Relaxed point defects in Bi14Te13S8 (R-3)

Each is one defect in a periodic cell, named by the atoms that it adds and removes. Nearby atoms may have rearranged, and its site needn't be the most stable one. Unless it was free, the lattice is the bulk crystal's, which may come from another functional.

Br in place of one S atom (Bi56BrS31Te52, charge +1), relaxed in r2SCAN+rVV10:
140
Lattice="-11.2059 -6.4697 10.2275 0 12.9395 10.2275 -11.2059 6.4697 -10.2275" pbc="T T T"
Te -11.208 6.469 -10.22
Te -11.993 2.314 -3.562
Te -7.942 3.826 -3.592
Te -15.124 4.966 -3.592
Te -7.211 7.864 -3.561
Te -14.409 9.232 -3.56
Te -10.544 10.615 -3.596
Br -11.205 6.469 -3.362
Bi -9.531 1.902 -1.862
Bi -16.003 7.304 -1.862
Bi -8.09 10.207 -1.862
Bi -16.859 3.225 -1.818
Bi -5.571 3.202 -1.819
Bi -11.194 12.987 -1.819
Bi -12.86 4.523 -1.628
Bi -8.694 6.016 -1.626
Bi -12.07 8.874 -1.628
S -14.346 2.863 -0.059
S -6.519 5.557 -0.059
S -12.763 10.989 -0.057
Te -11.21 0.003 0.013
S -18.381 1.332 -0.012
S -7.174 1.346 -0.017
S -3.172 2.824 -0.01
S -10.345 4.167 0.035
S -17.665 5.538 -0.018
S -13.629 6.878 0.029
S -9.641 8.362 0.033
Te -16.806 9.705 0.014
Te -5.608 9.7 0.013
S -8.788 12.524 -0.015
S -12.072 15.25 -0.012
Bi -4.801 1.007 1.724
Bi -19.142 3.651 1.722
Bi -9.679 14.746 1.725
Bi -16.033 0.972 1.758
Bi -7.949 3.633 1.756
Bi -4.033 5.037 1.76
Bi -15.294 5.061 1.759
Bi -11.207 6.468 1.796
Bi -10.382 10.709 1.759
Bi -13.556 13.395 1.759
Bi -19.943 -0.513 1.882
Bi -8.723 -0.519 1.88
Bi -11.988 2.396 1.92
Bi -0.796 2.392 1.883
Bi -18.501 7.81 1.882
Bi -7.291 7.828 1.921
Bi -14.344 9.177 1.92
Bi -6.399 12.112 1.88
Bi -12.884 17.523 1.885
S -16.813 3.227 3.11
S -5.599 3.241 3.11
S -11.217 12.944 3.11
Te -17.481 -0.881 3.623
Te -6.272 -0.879 3.624
Te -13.623 0.497 3.597
Te -2.424 0.508 3.592
Te -20.77 1.838 3.589
Te -9.558 1.821 3.618
Te -12.912 4.723 3.626
Te -1.71 4.713 3.624
Te -20.048 5.865 3.622
Te -8.849 5.869 3.622
Te -16.066 7.362 3.622
Te -4.832 7.368 3.599
Te -11.875 8.814 3.627
Te -8.011 10.227 3.619
Te -15.18 11.542 3.597
Te -7.315 14.421 3.623
Te -14.443 15.574 3.623
Te -10.441 17.063 3.594
Te -11.973 -4.136 6.644
Te -7.99 -2.636 6.607
Te -15.086 -1.482 6.615
Te -14.374 2.745 6.634
Te -10.525 4.117 6.616
Te -17.578 5.563 6.649
Te -6.391 5.585 6.633
Te -13.577 7.059 6.619
Te -2.374 7.085 6.618
Te -20.698 8.239 6.606
Te -9.503 8.232 6.617
Te -12.842 11.078 6.634
Te -1.635 11.106 6.646
Te -20.003 12.438 6.645
Te -16.147 13.81 6.613
Te -4.925 13.807 6.606
Te -7.232 1.403 6.651
Te -8.799 12.443 6.651
S -11.195 0.001 7.128
S -16.81 9.693 7.127
S -5.608 9.711 7.129
Bi -15.957 0.853 8.34
Bi -3.966 5.168 8.342
Bi -13.699 13.395 8.341
Bi -9.533 -4.572 8.354
Bi -8.081 3.746 8.359
Bi -15.131 5.127 8.359
Bi -11.206 6.472 8.425
Bi -21.607 10.543 8.354
Bi -10.408 10.542 8.358
Bi -2.482 13.442 8.355
Bi -12.722 -1.808 8.509
Bi -8.87 -0.412 8.511
Bi -11.995 2.234 8.509
Bi -18.337 7.89 8.509
Bi -7.143 7.907 8.509
Bi -14.481 9.273 8.509
Bi -3.279 9.299 8.511
Bi -17.619 11.922 8.508
Bi -6.414 11.936 8.512
S -12.77 4.577 10.212
S -8.786 6.061 10.214
S -12.067 8.77 10.21
S -10.345 -2.302 10.26
S -13.62 0.411 10.255
S -9.634 1.888 10.26
S -15.959 7.398 10.262
S -4.749 7.408 10.26
S -19.233 10.112 10.256
S -8.025 10.124 10.259
S -15.248 11.59 10.257
S -4.041 11.6 10.26
Bi -11.195 0.005 12.038
Bi -10.404 4.246 11.961
Bi -13.534 6.884 11.961
Bi -9.684 8.276 11.962
Bi -16.81 9.685 12.038
Bi -5.618 9.71 12.04
Bi -14.323 2.729 12.108
Bi -6.413 5.639 12.11
Bi -12.888 11.035 12.109
S -11.21 6.471 13.345
Te -11.876 2.354 13.849
Te -8.018 3.74 13.823
Te -15.173 5.067 13.819
Te -14.445 9.101 13.849
Te -10.445 10.601 13.822
Te -7.315 7.953 13.851

Br in place of one S atom (Bi28BrS15Te26, charge +1), relaxed in HSE06:
70
Lattice="-11.2059 0 0 -5.603 -9.7046 0 -5.603 -3.2349 20.4549" pbc="T T T"
S -4.744 -5.537 0.022
S -8.025 -2.819 0.008
S -4.024 -1.352 0.013
Bi -10.402 -8.696 1.697
Bi -13.525 -6.053 1.685
Bi -9.674 -4.671 1.68
Bi -6.393 -7.31 1.85
Bi -5.599 -3.236 1.78
Bi -1.678 -1.895 1.847
Bi -8.722 -0.504 1.853
S -11.21 -6.458 3.045
Te -8.029 -9.185 3.525
Te -15.157 -7.848 3.535
Te -10.439 -2.341 3.52
Te -7.316 -4.977 3.554
Te -3.246 -3.819 3.563
Te -6.276 -0.877 3.568
Te -4.927 -5.577 6.642
Te -7.946 -2.661 6.646
Te -12.803 -8.349 6.679
Te -8.787 -6.939 6.689
Te -12.016 -4.163 6.682
Te -3.911 -1.507 6.655
Br -16.808 -9.716 6.922
Bi -13.691 -6.025 8.345
Bi -10.36 -8.84 8.355
Bi -9.585 -4.544 8.357
Bi -5.613 -3.245 8.39
Bi -14.298 -10.165 8.604
Bi -6.467 -7.301 8.599
Bi -12.877 -1.951 8.609
S -12.137 -10.612 10.161
S -8.02 -9.295 10.239
S -15.238 -7.833 10.248
Te -11.208 -6.472 10.234
S -7.169 -5.195 10.165
S -14.328 -3.608 10.17
S -10.345 -2.293 10.26
Bi -9.64 -11.124 11.973
Bi -16.806 -9.705 11.979
Bi -16.012 -5.503 11.997
Bi -7.965 -2.794 11.977
Bi -12.895 -8.332 12.107
Bi -8.751 -7 12.11
Bi -11.965 -4.088 12.113
S -5.609 -3.228 13.269
Te -18.525 -11.437 13.793
Te -14.464 -10.292 13.802
Te -10.453 -8.812 13.791
Te -17.48 -7.355 13.811
Te -13.626 -5.941 13.799
Te -9.551 -4.629 13.802
Te -16.132 -12.068 16.875
Te -11.969 -10.608 16.917
Te -19.163 -9.123 16.88
Te -15.091 -7.969 16.887
Te -7.241 -5.089 16.908
Te -14.383 -3.755 16.913
S -11.199 -6.485 17.395
Bi -13.686 -12.439 18.592
Bi -20.733 -11.047 18.594
Bi -16.012 -5.634 18.59
Bi -16.811 -9.707 18.661
Bi -12.01 -4.247 18.742
Bi -12.731 -8.275 18.757
Bi -8.88 -6.887 18.752
S -18.384 -11.59 20.424
S -14.382 -10.126 20.431
S -17.664 -7.405 20.414
Te -16.806 -3.238 20.448

Br in place of one S atom (Bi28BrS15Te26, atomic moments summing to 0.6 μB), relaxed in HSE06:
70
Lattice="-11.2059 0 0 -5.603 -9.7046 0 -5.603 -3.2349 20.4549" pbc="T T T"
S -4.741 -5.541 0.02
S -8.025 -2.821 0.004
S -4.023 -1.355 0.009
Bi -10.398 -8.698 1.691
Bi -13.529 -6.054 1.679
Bi -9.669 -4.668 1.677
Bi -6.391 -7.311 1.842
Bi -5.596 -3.237 1.777
Bi -1.674 -1.896 1.844
Bi -8.718 -0.506 1.85
S -11.209 -6.46 3.033
Te -8.029 -9.184 3.522
Te -15.154 -7.848 3.529
Te -7.316 -4.98 3.549
Te -10.438 -2.341 3.52
Te -3.245 -3.82 3.56
Te -6.275 -0.878 3.563
Te -12.807 -8.365 6.706
Te -8.776 -6.942 6.715
Te -4.916 -5.57 6.668
Te -11.998 -4.151 6.707
Te -7.946 -2.674 6.662
Te -3.883 -1.509 6.684
Br -16.799 -9.687 6.915
Bi -10.352 -8.854 8.384
Bi -13.693 -6.022 8.365
Bi -9.576 -4.547 8.374
Bi -5.6 -3.245 8.413
Bi -14.297 -10.17 8.612
Bi -6.466 -7.314 8.627
Bi -12.841 -1.936 8.62
S -12.123 -10.61 10.148
S -8.005 -9.285 10.244
S -15.236 -7.847 10.248
Te -11.2 -6.475 10.241
S -7.161 -5.194 10.173
S -14.317 -3.623 10.17
S -10.357 -2.308 10.279
Bi -9.647 -11.137 11.959
Bi -16.797 -9.708 11.974
Bi -15.997 -5.493 11.973
Bi -7.954 -2.808 11.971
Bi -12.886 -8.341 12.098
Bi -8.73 -7.007 12.11
Bi -11.97 -4.083 12.095
S -5.61 -3.244 13.256
Te -18.536 -11.445 13.765
Te -14.446 -10.301 13.784
Te -10.454 -8.829 13.767
Te -17.475 -7.373 13.792
Te -13.625 -5.95 13.775
Te -9.537 -4.629 13.775
Te -16.131 -12.07 16.871
Te -11.967 -10.613 16.909
Te -19.158 -9.127 16.876
Te -15.089 -7.973 16.884
Te -7.24 -5.097 16.902
Te -14.379 -3.757 16.907
S -11.197 -6.487 17.398
Bi -13.685 -12.444 18.586
Bi -20.731 -11.05 18.589
Bi -16.01 -5.636 18.589
Bi -16.81 -9.71 18.66
Bi -12.008 -4.249 18.74
Bi -12.734 -8.282 18.754
Bi -8.875 -6.892 18.751
S -18.384 -11.593 20.422
S -14.377 -10.128 20.43
S -17.662 -7.404 20.408
Te -16.804 -3.24 20.445

Br in place of one S atom (Bi28BrS15Te26, charge -1), relaxed in HSE06:
70
Lattice="-11.2059 0 0 -5.603 -9.7046 0 -5.603 -3.2349 20.4549" pbc="T T T"
Bi -13.496 -6.026 1.643
Bi -10.362 -8.691 1.668
Bi -9.639 -4.634 1.664
Bi -6.358 -7.279 1.845
Bi -5.566 -3.206 1.773
Bi -1.64 -1.875 1.828
Bi -8.67 -0.473 1.835
S -11.184 -6.432 3
Te -8.021 -9.15 3.494
Te -15.09 -7.787 3.488
Te -7.289 -4.944 3.544
Te -3.205 -3.803 3.538
Te -10.411 -2.306 3.509
Te -6.238 -0.845 3.56
Br -16.928 -9.058 6.21
Te -8.881 -6.946 6.718
Te -4.93 -5.477 6.709
Te -12.938 -8.432 6.793
Te -11.993 -4.143 6.799
Te -7.983 -2.655 6.75
Te -3.767 -1.473 6.788
Bi -10.48 -8.902 8.405
Bi -13.714 -6.038 8.414
Bi -9.539 -4.62 8.421
Bi -6.465 -7.357 8.48
Bi -5.539 -3.167 8.492
Bi -14.848 -10.333 8.557
Bi -12.435 -1.804 8.653
S -7.175 -5.251 10.172
S -12.031 -10.63 10.297
S -7.992 -9.296 10.347
S -15.325 -7.855 10.262
Te -11.231 -6.478 10.286
S -14.457 -3.738 10.328
S -10.329 -2.385 10.42
Bi -9.713 -11.161 11.924
Bi -15.993 -5.497 11.906
Bi -12.911 -8.43 12.048
Bi -7.921 -2.843 12.044
Bi -16.873 -9.7 12.111
Bi -8.725 -7.048 12.116
Bi -12.061 -4.106 12.172
S -5.615 -3.272 13.323
Te -14.42 -10.319 13.842
Te -10.507 -8.826 13.773
Te -13.678 -6.005 13.785
Te -9.578 -4.664 13.812
Te -18.545 -11.471 13.856
Te -17.534 -7.389 13.875
Te -16.087 -12.037 16.852
Te -11.94 -10.584 16.9
Te -19.133 -9.107 16.854
Te -15.063 -7.942 16.862
Te -7.203 -5.057 16.882
Te -14.347 -3.726 16.879
S -11.161 -6.462 17.372
Bi -13.652 -12.407 18.569
Bi -20.69 -11.024 18.568
Bi -16.768 -9.678 18.627
Bi -15.986 -5.606 18.566
Bi -12.7 -8.25 18.74
Bi -8.843 -6.87 18.719
Bi -11.976 -4.211 18.714
Te -22.373 -12.914 20.437
S -18.372 -11.585 20.382
S -14.346 -10.092 20.402
S -10.325 -8.735 20.445
S -17.605 -7.34 20.372
S -13.585 -6.025 20.449
S -9.606 -4.564 20.45

Sn in place of one Bi atom (Bi55S32SnTe52, charge -1), relaxed in r2SCAN+rVV10:
140
Lattice="-11.2059 -6.4697 10.2275 0 12.9395 10.2275 -11.2059 6.4697 -10.2275" pbc="T T T"
Te -11.976 2.325 -3.592
Te -7.969 3.825 -3.621
Te -15.098 4.988 -3.626
Te -7.248 7.857 -3.594
Te -14.384 9.192 -3.625
Te -10.535 10.569 -3.631
S -11.204 6.447 -3.116
Bi -9.527 1.895 -1.886
Bi -15.97 7.318 -1.901
Bi -8.115 10.198 -1.893
Bi -16.806 3.241 -1.808
Bi -5.605 3.234 -1.811
Bi -11.203 12.902 -1.838
Bi -12.722 4.675 -1.744
Bi -8.907 6.053 -1.74
Sn -12.011 8.663 -1.747
S -18.378 1.334 -0.029
S -7.171 1.337 -0.032
S -14.406 2.802 -0.02
S -3.182 2.818 -0.026
S -10.353 4.16 0.017
S -17.677 5.523 -0.022
S -6.447 5.525 -0.026
S -13.68 6.82 0.043
S -12.797 11.137 0.014
S -8.781 12.521 -0.029
S -12.068 15.254 -0.025
S -9.575 8.327 0.06
Bi -16.018 1.013 1.725
Bi -4.802 1.007 1.721
Bi -19.13 3.643 1.726
Bi -7.934 3.651 1.71
Bi -15.267 5.049 1.7
Bi -4.081 5.049 1.731
Bi -10.408 10.703 1.699
Bi -13.53 13.339 1.687
Bi -9.687 14.737 1.711
Bi -11.209 6.472 1.783
Bi -7.306 7.801 1.838
Bi -14.318 9.196 1.843
Bi -19.933 -0.514 1.878
Bi -8.72 -0.51 1.867
Bi -12.016 2.401 1.869
Bi -0.807 2.399 1.872
Bi -18.485 7.794 1.864
Bi -6.413 12.1 1.867
Bi -12.898 17.489 1.883
S -16.836 3.205 3.111
S -5.613 3.238 3.1
S -11.204 12.929 3.09
Te -17.486 -0.899 3.616
Te -6.282 -0.869 3.615
Te -13.622 0.5 3.58
Te -2.42 0.506 3.58
Te -20.788 1.825 3.587
Te -9.574 1.835 3.572
Te -12.912 4.717 3.604
Te -1.702 4.711 3.62
Te -20.033 5.867 3.612
Te -8.85 5.867 3.595
Te -16.034 7.375 3.565
Te -4.831 7.365 3.589
Te -11.881 8.822 3.6
Te -8.023 10.201 3.568
Te -15.167 11.534 3.564
Te -7.321 14.411 3.605
Te -14.455 15.59 3.631
Te -10.444 17.058 3.581
Te -11.973 -4.138 6.641
Te -7.97 -2.637 6.611
Te -15.102 -1.487 6.608
Te -7.24 1.393 6.641
Te -14.4 2.725 6.64
Te -10.539 4.11 6.603
Te -17.579 5.561 6.642
Te -6.368 5.571 6.636
Te -13.575 7.066 6.604
Te -2.363 7.063 6.602
Te -20.698 8.222 6.605
Te -9.495 8.217 6.605
Te -12.844 11.101 6.641
Te -1.635 11.099 6.642
Te -20.001 12.434 6.641
Te -8.79 12.427 6.64
Te -16.143 13.821 6.608
Te -4.933 13.813 6.609
S -11.205 -0.005 7.126
S -16.807 9.7 7.121
S -5.597 9.697 7.123
Bi -16.014 0.825 8.348
Bi -8.087 3.737 8.339
Bi -15.132 5.131 8.347
Bi -3.9 5.092 8.317
Bi -21.611 10.528 8.349
Bi -10.4 10.529 8.348
Bi -9.528 -4.574 8.355
Bi -11.209 6.466 8.413
Bi -13.695 13.446 8.35
Bi -2.486 13.442 8.352
Bi -12.734 -1.812 8.508
Bi -8.869 -0.419 8.506
Bi -12.011 2.222 8.505
Bi -18.343 7.891 8.497
Bi -7.126 7.889 8.5
Bi -14.481 9.284 8.503
Bi -3.267 9.275 8.509
Bi -17.614 11.93 8.504
Bi -6.404 11.923 8.507
S -10.358 -2.308 10.248
S -13.624 0.405 10.248
S -9.645 1.89 10.244
Te -16.804 3.23 10.221
Te -5.604 3.236 10.214
S -12.767 4.576 10.195
S -8.789 6.062 10.198
S -15.946 7.395 10.246
S -12.066 8.767 10.196
S -19.23 10.113 10.245
S -8.031 10.116 10.242
S -15.248 11.584 10.246
S -4.039 11.595 10.25
Te -11.21 12.935 10.22
Te -0.002 12.933 10.225
S -4.751 7.421 10.257
Bi -10.403 4.235 11.94
Bi -13.539 6.877 11.938
Bi -9.675 8.272 11.939
Bi -11.201 -0.011 12.039
Bi -16.815 9.697 12.027
Bi -5.59 9.695 12.045
Bi -14.336 2.711 12.106
Bi -6.401 5.637 12.093
Bi -12.892 11.036 12.095
S -11.208 6.466 13.32
Te -11.868 2.351 13.839
Te -8.012 3.736 13.798
Te -15.176 5.065 13.806
Te -7.315 7.945 13.839
Te -14.446 9.096 13.832
Te -10.442 10.6 13.804

Sn in place of one Bi atom (Bi55S32SnTe52, charge +1), relaxed in r2SCAN+rVV10:
140
Lattice="-11.2059 -6.4697 10.2275 0 12.9395 10.2275 -11.2059 6.4697 -10.2275" pbc="T T T"
Te -15.082 5.015 -3.653
Te -11.947 2.395 -3.609
Te -7.967 3.884 -3.645
Te -7.22 7.908 -3.616
Te -14.228 9.178 -3.462
Te -10.605 10.509 -3.534
S -11.224 6.637 -3.039
Bi -9.503 1.931 -1.898
Bi -16.014 7.319 -1.913
Bi -8.061 10.265 -1.93
Bi -16.795 3.26 -1.848
Bi -5.592 3.272 -1.844
Bi -12.704 4.709 -1.759
Bi -8.853 6.094 -1.75
Bi -11.188 12.961 -1.837
Sn -11.966 8.703 -1.622
S -18.358 1.377 -0.06
S -7.151 1.369 -0.056
S -14.36 2.869 -0.055
S -3.174 2.851 -0.057
S -17.66 5.564 -0.057
S -6.457 5.574 -0.057
S -13.401 7.12 -0.096
S -9.845 8.44 -0.111
S -12.707 10.855 -0.111
S -12.052 15.258 -0.053
Te -11.185 0.026 -0.029
S -10.33 4.205 -0.007
S -8.78 12.56 -0.05
Bi -15.973 1.016 1.665
Bi -4.788 1.024 1.686
Bi -19.161 3.688 1.665
Bi -7.919 3.675 1.694
Bi -15.312 5.04 1.725
Bi -4.063 5.047 1.671
Bi -10.394 10.744 1.707
Bi -13.535 13.399 1.712
Bi -9.662 14.777 1.687
Bi -19.906 -0.477 1.84
Bi -11.994 2.434 1.842
Bi -11.178 6.5 1.809
Bi -6.399 12.137 1.847
Bi -12.86 17.548 1.828
Bi -8.708 -0.483 1.851
Bi -0.795 2.422 1.851
Bi -18.496 7.825 1.87
Bi -7.236 7.819 1.899
Bi -14.304 9.229 1.872
S -16.776 3.297 3.061
S -5.584 3.252 3.067
S -11.203 12.972 3.074
Te -13.602 0.533 3.547
Te -20.754 1.866 3.543
Te -4.822 7.39 3.544
Te -10.423 17.11 3.549
Te -6.249 -0.869 3.583
Te -17.458 -0.837 3.58
Te -2.402 0.525 3.553
Te -9.553 1.862 3.556
Te -12.915 4.747 3.581
Te -1.718 4.737 3.581
Te -20.07 5.874 3.598
Te -8.8 5.88 3.615
Te -16.042 7.378 3.569
Te -11.853 8.859 3.61
Te -7.999 10.236 3.564
Te -15.165 11.571 3.57
Te -7.301 14.453 3.585
Te -14.415 15.581 3.557
Te -11.961 -4.109 6.601
Te -7.953 -2.61 6.576
Te -15.084 -1.448 6.574
Te -7.206 1.437 6.605
Te -14.381 2.766 6.61
Te -10.514 4.14 6.581
Te -17.559 5.609 6.595
Te -6.334 5.575 6.622
Te -13.562 7.1 6.589
Te -2.364 7.079 6.594
Te -20.703 8.222 6.583
Te -9.471 8.249 6.581
Te -12.822 11.139 6.615
Te -1.631 11.118 6.612
Te -19.983 12.448 6.604
Te -8.78 12.469 6.61
Te -16.12 13.842 6.579
Te -4.927 13.853 6.576
S -11.187 0.026 7.085
S -16.791 9.73 7.094
S -5.589 9.722 7.094
Bi -9.508 -4.549 8.301
Bi -15.986 0.864 8.317
Bi -8.076 3.769 8.337
Bi -3.908 5.149 8.349
Bi -15.116 5.162 8.32
Bi -21.598 10.554 8.316
Bi -10.384 10.564 8.316
Bi -13.67 13.486 8.323
Bi -2.477 13.47 8.311
Bi -11.185 6.502 8.385
Bi -12.722 -1.781 8.458
Bi -8.864 -0.391 8.472
Bi -11.994 2.253 8.47
Bi -18.316 7.927 8.48
Bi -7.11 7.916 8.477
Bi -14.46 9.317 8.474
Bi -3.263 9.308 8.475
Bi -17.599 11.958 8.47
Bi -6.392 11.959 8.47
Te -11.19 -6.443 10.189
S -10.316 -2.273 10.216
S -13.619 0.438 10.208
S -9.629 1.914 10.224
Te -5.597 3.237 10.219
Te -16.82 3.259 10.195
S -12.769 4.6 10.172
S -8.774 6.071 10.178
S -15.951 7.438 10.219
S -4.733 7.405 10.223
S -12.048 8.797 10.173
S -19.214 10.133 10.212
S -7.999 10.13 10.222
S -15.226 11.646 10.226
S -4.025 11.615 10.216
Bi -10.394 4.267 11.922
Bi -13.527 6.917 11.918
Bi -9.669 8.299 11.928
Bi -11.212 0.023 12.01
Bi -14.305 2.77 12.044
Bi -16.795 9.729 12.011
Bi -5.607 9.724 11.989
Bi -6.4 5.654 12.084
Bi -12.864 11.062 12.078
S -11.205 6.495 13.303
Te -11.886 2.38 13.809
Te -8.019 3.76 13.796
Te -15.164 5.095 13.771
Te -7.299 7.973 13.815
Te -14.427 9.131 13.812
Te -10.423 10.624 13.788

Sn in place of one Bi atom (Bi55S32SnTe52, atomic moments summing to 0.7 μB), relaxed in r2SCAN+rVV10:
140
Lattice="-11.2059 -6.4697 10.2275 0 12.9395 10.2275 -11.2059 6.4697 -10.2275" pbc="T T T"
Te -11.966 2.35 -3.597
Te -7.973 3.839 -3.627
Te -15.096 4.991 -3.629
Te -7.234 7.871 -3.599
Te -10.566 10.538 -3.587
Te -14.318 9.178 -3.538
S -11.217 6.521 -3.077
Bi -9.523 1.898 -1.888
Bi -15.991 7.303 -1.892
Bi -8.085 10.221 -1.907
Bi -16.806 3.24 -1.822
Bi -5.601 3.237 -1.819
Bi -11.208 12.921 -1.821
Bi -12.726 4.675 -1.736
Bi -8.879 6.055 -1.737
Sn -11.969 8.655 -1.715
S -18.37 1.346 -0.034
S -7.165 1.341 -0.032
S -14.379 2.831 -0.032
S -3.179 2.823 -0.03
S -10.342 4.17 0.014
S -17.664 5.537 -0.034
S -6.463 5.534 -0.037
S -13.564 6.93 -0.007
S -9.721 8.365 -0.014
S -12.77 11.028 -0.016
S -8.785 12.528 -0.03
S -12.061 15.234 -0.033
Bi -15.996 1.011 1.711
Bi -4.792 1.001 1.716
Bi -7.928 3.648 1.717
Bi -19.132 3.654 1.711
Bi -4.076 5.04 1.713
Bi -15.265 5.058 1.7
Bi -10.409 10.709 1.712
Bi -13.527 13.34 1.703
Bi -9.675 14.745 1.715
Bi -11.204 6.467 1.805
Bi -19.925 -0.506 1.867
Bi -8.717 -0.511 1.871
Bi -12.003 2.402 1.871
Bi -0.799 2.401 1.871
Bi -18.49 7.801 1.879
Bi -7.296 7.805 1.858
Bi -14.312 9.205 1.862
Bi -6.408 12.107 1.87
Bi -12.884 17.503 1.871
S -16.794 3.247 3.082
S -5.596 3.23 3.097
S -11.202 12.936 3.095
Te -17.473 -0.879 3.602
Te -6.266 -0.887 3.607
Te -13.612 0.501 3.579
Te -2.405 0.501 3.577
Te -20.767 1.835 3.575
Te -9.564 1.831 3.58
Te -12.919 4.711 3.606
Te -1.714 4.711 3.604
Te -20.056 5.857 3.616
Te -8.825 5.867 3.609
Te -16.037 7.363 3.572
Te -4.852 7.364 3.565
Te -11.873 8.823 3.613
Te -8.013 10.202 3.572
Te -15.169 11.537 3.578
Te -7.309 14.419 3.607
Te -14.435 15.57 3.607
Te -10.436 17.074 3.577
Te -11.971 -4.132 6.632
Te -7.97 -2.633 6.603
Te -15.097 -1.479 6.603
Te -7.223 1.404 6.633
Te -14.392 2.734 6.63
Te -10.53 4.117 6.601
Te -17.575 5.578 6.622
Te -6.354 5.564 6.638
Te -13.572 7.072 6.604
Te -2.374 7.06 6.608
Te -20.71 8.214 6.605
Te -9.49 8.223 6.606
Te -12.836 11.108 6.634
Te -1.637 11.102 6.633
Te -19.999 12.434 6.631
Te -8.788 12.437 6.63
Te -16.134 13.823 6.601
Te -4.93 13.82 6.603
S -11.202 0.001 7.113
S -16.808 9.707 7.113
S -5.599 9.701 7.115
Bi -9.525 -4.573 8.339
Bi -16.002 0.833 8.338
Bi -8.079 3.742 8.34
Bi -15.128 5.134 8.338
Bi -21.609 10.53 8.338
Bi -10.395 10.535 8.34
Bi -2.48 13.444 8.341
Bi -13.682 13.451 8.339
Bi -3.904 5.11 8.351
Bi -11.203 6.472 8.41
Bi -12.732 -1.808 8.494
Bi -8.872 -0.416 8.495
Bi -12.005 2.229 8.494
Bi -18.339 7.899 8.494
Bi -7.123 7.889 8.496
Bi -14.477 9.29 8.495
Bi -3.27 9.281 8.497
Bi -17.609 11.935 8.493
Bi -6.403 11.929 8.496
S -10.343 -2.3 10.24
S -13.625 0.41 10.237
S -9.637 1.89 10.244
Te -16.815 3.237 10.216
Te -5.607 3.226 10.227
S -12.773 4.576 10.194
S -8.784 6.056 10.201
S -15.949 7.404 10.241
S -4.741 7.396 10.244
S -12.062 8.769 10.196
S -19.225 10.113 10.236
S -8.018 10.111 10.239
S -15.237 11.598 10.24
S -4.032 11.592 10.242
Te -11.2 12.939 10.22
Bi -10.402 4.237 11.946
Bi -13.533 6.884 11.943
Bi -9.672 8.275 11.945
Bi -11.207 -0.007 12.029
Bi -16.804 9.701 12.027
Bi -5.593 9.694 12.03
Bi -14.333 2.726 12.092
Bi -6.404 5.634 12.102
Bi -12.881 11.039 12.099
S -11.204 6.466 13.325
Te -11.884 2.347 13.834
Te -8.015 3.732 13.811
Te -15.175 5.064 13.805
Te -7.308 7.946 13.838
Te -14.437 9.102 13.835
Te -10.436 10.599 13.807
Te -11.203 6.468 20.446

Sn in place of one Bi atom (Bi27S16SnTe26, charge +1), loosely relaxed in HSE06:
70
Lattice="-11.2059 0 0 -5.603 -9.7046 0 -5.603 -3.2349 20.4549" pbc="T T T"
S -4.759 -5.563 0.046
S -8.043 -2.844 0.023
S -4.04 -1.372 0.029
Te -11.228 -0.038 0.016
Bi -10.416 -8.719 1.716
Bi -13.542 -6.077 1.715
Bi -9.696 -4.695 1.696
Bi -5.615 -3.264 1.801
Bi -6.41 -7.333 1.869
Bi -1.695 -1.917 1.882
Bi -8.737 -0.528 1.868
S -11.221 -6.482 3.07
Te -10.454 -2.355 3.542
Te -8.041 -9.203 3.55
Te -15.181 -7.882 3.55
Te -7.338 -5 3.568
Te -3.275 -3.853 3.598
Te -6.293 -0.901 3.583
Te -12.816 -8.282 6.633
Te -7.961 -2.63 6.636
Te -3.884 -1.489 6.645
Te -4.986 -5.677 6.737
Te -11.929 -4.092 6.663
Te -8.617 -7.013 6.822
S -16.832 -9.573 7.242
Bi -10.442 -8.841 8.331
Bi -13.646 -5.918 8.32
Bi -9.513 -4.554 8.372
Bi -5.584 -3.222 8.406
Bi -14.463 -10.113 8.491
Bi -12.712 -1.754 8.501
Sn -6.369 -7.467 8.616
S -7.805 -9.069 10.145
S -15.469 -7.747 10.119
S -7.113 -5.33 10.124
S -12.075 -10.615 10.165
Te -11.203 -6.458 10.216
S -14.365 -3.631 10.185
S -10.315 -2.271 10.231
Bi -9.683 -11.151 11.892
Bi -15.981 -5.47 11.91
Bi -7.96 -2.756 11.908
Bi -16.812 -9.676 12.034
Bi -12.818 -8.351 12.116
Bi -8.702 -6.929 12.08
Bi -11.998 -4.058 12.072
S -5.568 -3.165 13.213
Te -18.552 -11.428 13.768
Te -14.41 -10.311 13.788
Te -10.438 -8.811 13.751
Te -17.474 -7.321 13.812
Te -13.608 -5.937 13.757
Te -9.551 -4.574 13.757
Te -16.147 -12.089 16.889
Te -11.981 -10.63 16.94
Te -19.187 -9.152 16.897
Te -15.107 -7.996 16.897
Te -7.267 -5.12 16.925
Te -14.399 -3.781 16.934
S -11.214 -6.508 17.414
Bi -13.704 -12.467 18.604
Bi -20.751 -11.073 18.616
Bi -16.03 -5.659 18.604
Bi -16.826 -9.733 18.677
Bi -12.748 -8.297 18.773
Bi -8.898 -6.915 18.777
Bi -12.022 -4.272 18.76
S -17.685 -7.434 20.437
S -18.395 -11.613 20.451
S -14.403 -10.142 20.451
